Monoclinic NbCrTe5 from first principles

The starting structure is a guess, made by putting other elements into another crystal's structure, and relaxing or resizing it with learned potentials.

PBEsol: plane-wave DFT (our DFT code), gave the structure
HSE06: hybrid DFT (our DFT code), at the PBEsol geometry
PET-OMat-S: machine-learned potential, relaxed for itself

Computing times, on virtual CPUs of a shared Intel Xeon server
Method | k-points | One run
PBEsol (our DFT code) | 4×8×3 | 2.8 min on 2 CPUs
r2SCAN (our DFT code) | 4×8×3 | 2.1 min on 2 CPUs
TM (VASP) | 4×8×3 | not given
HSE06 (our DFT code) | 4×8×3 | 2.2 min on 16 CPUs
PET-OMat-S | n/a | under 1 s on 1 CPU
PBEsol+DMFT (w2dynamics) | 10×4×4 | not given
One run is the wall time to compute the 14-atom cell from scratch, at fixed geometry with those k-points, plus any analysis of its bands, orbitals and charges, which differs between methods. DMFT's k-points and times are for primitive cells, which can have fewer atoms, and one run covers its bands and all the iterations of its loop.

HSE06 tends to make a metal's bands too wide and its moments too large, so a GGA is often nearer to measurement. The density of states is a broadened average over interpolated bands, and can be 20% or more from the value at the Fermi level itself. Bulk NbCrTe5 was computed with parallel spins. At its relaxed geometry under rVV10, the lower of two antiparallel starts ends within 15 meV per magnetic atom, so the true order is left open.

Formation energy (eV/atom): PBEsol gives −0.281, PET-OMat-S gives −0.303
Spin moment per atom (μB): PBEsol gives 0.40, HSE06 gives 0.42
Volume per atom (Å³): PBEsol gives 26.10, PET-OMat-S gives 28.25
Bulk modulus (GPa): PBEsol gives 36, PET-OMat-S gives 20
Density of states within 0.4 eV of E_F (states/eV per atom): PBEsol gives 0.35, HSE06 gives 0.17

It has no band gap in PBEsol, and the states at the Fermi level are mainly Te p and Nb d. It has none in HSE06 either. Dynamical mean-field theory (PBEsol+DMFT in w2dynamics; U = 4.5 eV and J = 0.7 eV on Cr d; U = 3 eV and J = 0.48 eV on Nb d; a static U of 2 eV on Te p) describes the paramagnet at 600 K. Such results depend on U and J, and some true Mott insulators stay metals. The paramagnet is a metal whose carriers scatter off the localised d electrons of Cr, so no mass enhancement is given. It has unscreened d moments of up to 3.2 μB.

At 0 K, PBEsol finds no imaginary vibration at the zone centre.

{"space_group": "P21/m (No. 11)", "abc_angstrom": [9.799, 3.702, 11.169], "angles": [90, 115.6, 90], "sites": [["Cr", "2e", 0.317, 0.75, 0.3893], ["Nb", "2e", 0.8895, 0.25, 0.1301], ["Te", "2e", 0.1122, 0.75, 0.1344], ["Te", "2e", 0.4921, 0.25, 0.353], ["Te", "2e", 0.3458, 0.25, 0.0149], ["Te", "2e", 0.2194, 0.25, 0.7375], ["Te", "2e", 0.1276, 0.25, 0.4071]]}